Relaxed structures from a DFT study of AlCl4 adsorbed on Al/Ir-terminated IrAl(110)

They can include metastable forms and reference structures, such as a clean host or a free molecule. Learned potentials proposed many of the starting structures, and made any amorphous part.

A slab (Al33Cl4Ir32), relaxed in rev-vdW-DF2 with the first 32 atoms held:
69
Lattice="10.4141 0 0 -3.4714 9.8185 0 0 0 25" pbc="T T F"
Ir 0.868 1.227 6
Al 3.471 1.227 6
Ir 6.075 1.227 6
Al 8.678 1.227 6
Al 0 3.682 6
Ir 2.603 3.682 6
Al 5.207 3.682 6
Ir 7.81 3.682 6
Ir -0.868 6.136 6
Al 1.736 6.136 6
Ir 4.339 6.136 6
Al 6.943 6.136 6
Al -1.736 8.591 6
Ir 0.868 8.591 6
Al 3.471 8.591 6
Ir 6.075 8.591 6
Al 0 0 8.126
Ir 2.603 0 8.126
Al 5.207 0 8.126
Ir 7.81 0 8.126
Ir -0.868 2.455 8.126
Al 1.736 2.455 8.126
Ir 4.339 2.455 8.126
Al 6.943 2.455 8.126
Al -1.736 4.909 8.126
Ir 0.868 4.909 8.126
Al 3.471 4.909 8.126
Ir 6.075 4.909 8.126
Ir -2.603 7.364 8.126
Al 0 7.364 8.126
Ir 2.603 7.364 8.126
Al 5.207 7.364 8.126
Ir 0.897 1.209 10.21
Ir 6.08 1.227 10.195
Ir 2.609 3.683 10.185
Ir 7.813 3.677 10.195
Ir 4.34 6.131 10.185
Ir -0.892 6.155 10.221
Ir 0.842 8.608 10.221
Ir 6.102 8.57 10.21
Al 3.484 1.233 10.296
Al 8.682 1.225 10.273
Al -0.004 3.679 10.256
Al 5.211 3.679 10.25
Al 1.728 6.142 10.269
Al 6.941 6.123 10.296
Al -1.728 8.586 10.322
Al 3.473 8.596 10.256
Ir -0.842 2.446 12.269
Ir 4.38 2.495 12.271
Ir 0.86 4.892 12.252
Ir 6.05 4.858 12.271
Ir 2.617 7.377 12.252
Ir 4.356 9.797 12.269
Al 10.395 0.013 12.426
Al 1.762 2.495 12.447
Ir -2.579 7.321 12.374
Al 5.178 7.325 12.447
Ir -0.819 9.809 12.374
Al 5.258 0.028 12.488
Al 3.459 4.918 12.534
Al 8.669 4.851 12.488
Al 6.976 2.431 12.562
Al 0.051 7.328 12.619
Cl 2.462 0.416 14.893
Cl 7.371 7.358 14.893
Cl 0.391 7.088 15.256
Al -1.303 8.286 15.871
Cl -1.605 8.499 17.929

A slab (Al33Cl4Ir32), relaxed in rev-vdW-DF2 with the first 32 atoms held:
69
Lattice="10.4141 0 0 -3.4714 9.8185 0 0 0 25" pbc="T T F"
Ir 0.868 1.227 6
Al 3.471 1.227 6
Ir 6.075 1.227 6
Al 8.678 1.227 6
Al 0 3.682 6
Ir 2.603 3.682 6
Al 5.207 3.682 6
Ir 7.81 3.682 6
Ir -0.868 6.136 6
Al 1.736 6.136 6
Ir 4.339 6.136 6
Al 6.943 6.136 6
Al -1.736 8.591 6
Ir 0.868 8.591 6
Al 3.471 8.591 6
Ir 6.075 8.591 6
Al 0 0 8.126
Ir 2.603 0 8.126
Al 5.207 0 8.126
Ir 7.81 0 8.126
Ir -0.868 2.455 8.126
Al 1.736 2.455 8.126
Ir 4.339 2.455 8.126
Al 6.943 2.455 8.126
Al -1.736 4.909 8.126
Ir 0.868 4.909 8.126
Al 3.471 4.909 8.126
Ir 6.075 4.909 8.126
Ir -2.603 7.364 8.126
Al 0 7.364 8.126
Ir 2.603 7.364 8.126
Al 5.207 7.364 8.126
Ir 0.838 1.247 10.21
Ir 6.069 1.228 10.194
Ir 2.575 3.704 10.21
Ir 7.835 3.666 10.221
Ir -0.844 6.118 10.221
Ir 4.337 6.142 10.185
Ir 0.865 8.597 10.195
Ir 6.069 8.591 10.185
Al 3.467 1.23 10.272
Al 8.665 1.222 10.296
Al -0.009 3.688 10.322
Al 5.204 3.678 10.256
Al 6.95 6.131 10.269
Al 1.736 6.151 10.296
Al -1.733 8.595 10.256
Al 3.467 8.594 10.25
Ir 2.576 0.009 12.269
Ir 4.321 2.477 12.269
Ir 6.059 4.897 12.252
Ir -2.598 7.381 12.253
Ir 2.627 7.416 12.271
Ir 4.297 9.778 12.271
Al 1.753 2.442 12.426
Ir 9.495 2.465 12.374
Al 3.497 4.948 12.448
Ir 0.84 4.953 12.375
Al 6.915 9.779 12.447
Al 6.889 2.427 12.488
Al 0.008 7.423 12.488
Al 5.218 7.356 12.534
Al 5.172 0.025 12.562
Al 8.624 4.946 12.616
Cl 9.687 2.039 14.892
Cl 1.295 4.923 14.894
Cl 8.274 5.182 15.26
Al -0.442 3.99 15.871
Cl -0.138 3.776 17.929

A slab (Al33Cl4Ir32), relaxed in rev-vdW-DF2 with the first 32 atoms held:
69
Lattice="10.4141 0 0 -3.4714 9.8185 0 0 0 25" pbc="T T F"
Ir 0.868 1.227 6
Al 3.471 1.227 6
Ir 6.075 1.227 6
Al 8.678 1.227 6
Al 0 3.682 6
Ir 2.603 3.682 6
Al 5.207 3.682 6
Ir 7.81 3.682 6
Ir -0.868 6.136 6
Al 1.736 6.136 6
Ir 4.339 6.136 6
Al 6.943 6.136 6
Al -1.736 8.591 6
Ir 0.868 8.591 6
Al 3.471 8.591 6
Ir 6.075 8.591 6
Al 0 0 8.126
Ir 2.603 0 8.126
Al 5.207 0 8.126
Ir 7.81 0 8.126
Ir -0.868 2.455 8.126
Al 1.736 2.455 8.126
Ir 4.339 2.455 8.126
Al 6.943 2.455 8.126
Al -1.736 4.909 8.126
Ir 0.868 4.909 8.126
Al 3.471 4.909 8.126
Ir 6.075 4.909 8.126
Ir -2.603 7.364 8.126
Al 0 7.364 8.126
Ir 2.603 7.364 8.126
Al 5.207 7.364 8.126
Ir 0.868 1.228 10.204
Ir 6.049 1.246 10.21
Ir 2.631 3.663 10.223
Ir 7.809 3.688 10.188
Ir -0.866 6.135 10.189
Ir 4.338 6.136 10.204
Ir 0.862 8.591 10.188
Ir 6.071 8.594 10.197
Al 3.458 1.229 10.299
Al 8.675 1.224 10.261
Al 0.01 3.676 10.266
Al 5.201 3.694 10.299
Al 1.744 6.128 10.266
Al 6.946 6.148 10.261
Al -1.746 8.584 10.261
Al 3.473 8.595 10.261
Ir 7.784 0.019 12.266
Ir 9.543 2.447 12.26
Ir 0.88 4.901 12.254
Ir 6.1 4.957 12.268
Ir -2.603 7.364 12.28
Ir 2.609 7.37 12.26
Ir -0.905 9.779 12.268
Ir 4.289 2.49 12.358
Al 6.97 2.484 12.431
Al 1.717 9.783 12.431
Al -1.716 4.923 12.516
Al -0.006 7.341 12.516
Al 5.211 7.402 12.528
Al 6.909 9.802 12.528
Al 1.698 2.439 12.672
Al 3.474 4.95 12.671
Cl 4.885 2.071 14.819
Cl 1.454 2.337 15.273
Cl 3.489 5.217 15.272
Al 3.343 3.162 15.979
Cl 3.668 2.93 18.031

A slab (Al33Cl4Ir32), relaxed in rev-vdW-DF2 with the first 32 atoms held:
69
Lattice="10.4141 0 0 -3.4714 9.8185 0 0 0 25" pbc="T T F"
Ir 0.868 1.227 6
Al 3.471 1.227 6
Ir 6.075 1.227 6
Al 8.678 1.227 6
Al 0 3.682 6
Ir 2.603 3.682 6
Al 5.207 3.682 6
Ir 7.81 3.682 6
Ir -0.868 6.136 6
Al 1.736 6.136 6
Ir 4.339 6.136 6
Al 6.943 6.136 6
Al -1.736 8.591 6
Ir 0.868 8.591 6
Al 3.471 8.591 6
Ir 6.075 8.591 6
Al 0 0 8.126
Ir 2.603 0 8.126
Al 5.207 0 8.126
Ir 7.81 0 8.126
Ir -0.868 2.455 8.126
Al 1.736 2.455 8.126
Ir 4.339 2.455 8.126
Al 6.943 2.455 8.126
Al -1.736 4.909 8.126
Ir 0.868 4.909 8.126
Al 3.471 4.909 8.126
Ir 6.075 4.909 8.126
Ir -2.603 7.364 8.126
Al 0 7.364 8.126
Ir 2.603 7.364 8.126
Al 5.207 7.364 8.126
Ir 0.896 1.206 10.21
Ir 6.05 1.243 10.221
Ir 2.633 3.663 10.21
Ir 7.816 3.681 10.194
Ir -0.865 6.131 10.194
Ir 4.345 6.137 10.185
Ir 0.844 8.61 10.221
Ir 6.076 8.586 10.185
Al 3.479 1.222 10.322
Al 8.681 1.232 10.255
Al 0.004 3.679 10.273
Al 5.22 3.688 10.296
Al 1.732 6.133 10.255
Al 6.947 6.134 10.25
Al -1.736 8.577 10.296
Al 3.464 8.596 10.269
Ir 7.826 0.012 12.252
Ir -0.85 2.433 12.269
Ir 0.894 4.9 12.269
Ir 6.116 4.949 12.271
Ir 2.597 7.345 12.252
Ir 7.787 7.312 12.271
Ir 4.389 2.445 12.375
Al 1.718 2.467 12.427
Al 3.499 4.948 12.447
Ir -0.842 9.775 12.375
Al 6.915 9.78 12.448
Al 6.996 2.483 12.486
Al -0.009 7.305 12.487
Al 5.196 7.372 12.533
Al -1.702 4.885 12.563
Al 1.788 9.782 12.614
Cl 4.211 2.867 14.894
Cl -1.296 9.811 14.896
Cl 2.139 9.535 15.247
Al 3.92 0.915 15.868
Cl 3.633 1.124 17.929

A slab (Al33Cl4Ir32), relaxed in rev-vdW-DF2 with the first 32 atoms held:
69
Lattice="10.4141 0 0 -3.4714 9.8185 0 0 0 25" pbc="T T F"
Ir 0.868 1.227 6
Al 3.471 1.227 6
Ir 6.075 1.227 6
Al 8.678 1.227 6
Al 0 3.682 6
Ir 2.603 3.682 6
Al 5.207 3.682 6
Ir 7.81 3.682 6
Ir -0.868 6.136 6
Al 1.736 6.136 6
Ir 4.339 6.136 6
Al 6.943 6.136 6
Al -1.736 8.591 6
Ir 0.868 8.591 6
Al 3.471 8.591 6
Ir 6.075 8.591 6
Al 0 0 8.126
Ir 2.603 0 8.126
Al 5.207 0 8.126
Ir 7.81 0 8.126
Ir -0.868 2.455 8.126
Al 1.736 2.455 8.126
Ir 4.339 2.455 8.126
Al 6.943 2.455 8.126
Al -1.736 4.909 8.126
Ir 0.868 4.909 8.126
Al 3.471 4.909 8.126
Ir 6.075 4.909 8.126
Ir -2.603 7.364 8.126
Al 0 7.364 8.126
Ir 2.603 7.364 8.126
Al 5.207 7.364 8.126
Ir 0.87 1.222 10.195
Ir 6.08 1.228 10.185
Ir 2.579 3.701 10.221
Ir 7.811 3.677 10.185
Ir -0.84 6.115 10.21
Ir 4.313 6.153 10.221
Ir 0.897 8.572 10.21
Ir 6.08 8.591 10.194
Al 3.468 1.224 10.256
Al 8.682 1.225 10.25
Al -0.002 3.668 10.296
Al 5.199 3.688 10.269
Al 1.743 6.131 10.322
Al 6.945 6.141 10.256
Al -1.732 8.589 10.273
Al 3.484 8.597 10.296
Ir 7.851 0.041 12.271
Ir 4.331 2.438 12.252
Ir 9.521 2.404 12.271
Ir 6.088 4.923 12.252
Ir -2.587 7.343 12.269
Ir -0.843 9.81 12.269
Al 5.233 0.04 12.447
Ir 0.892 4.867 12.375
Al 8.649 4.871 12.447
Al -0.019 7.378 12.427
Ir 2.652 7.355 12.374
Al 1.725 2.397 12.488
Al 6.93 2.464 12.533
Al 5.258 7.393 12.487
Al 3.522 4.873 12.615
Al -3.438 9.795 12.563
Cl 0.431 4.904 14.894
Cl 2.469 7.776 14.894
Cl 3.866 4.627 15.251
Al 2.174 5.826 15.869
Cl 1.882 6.035 17.929
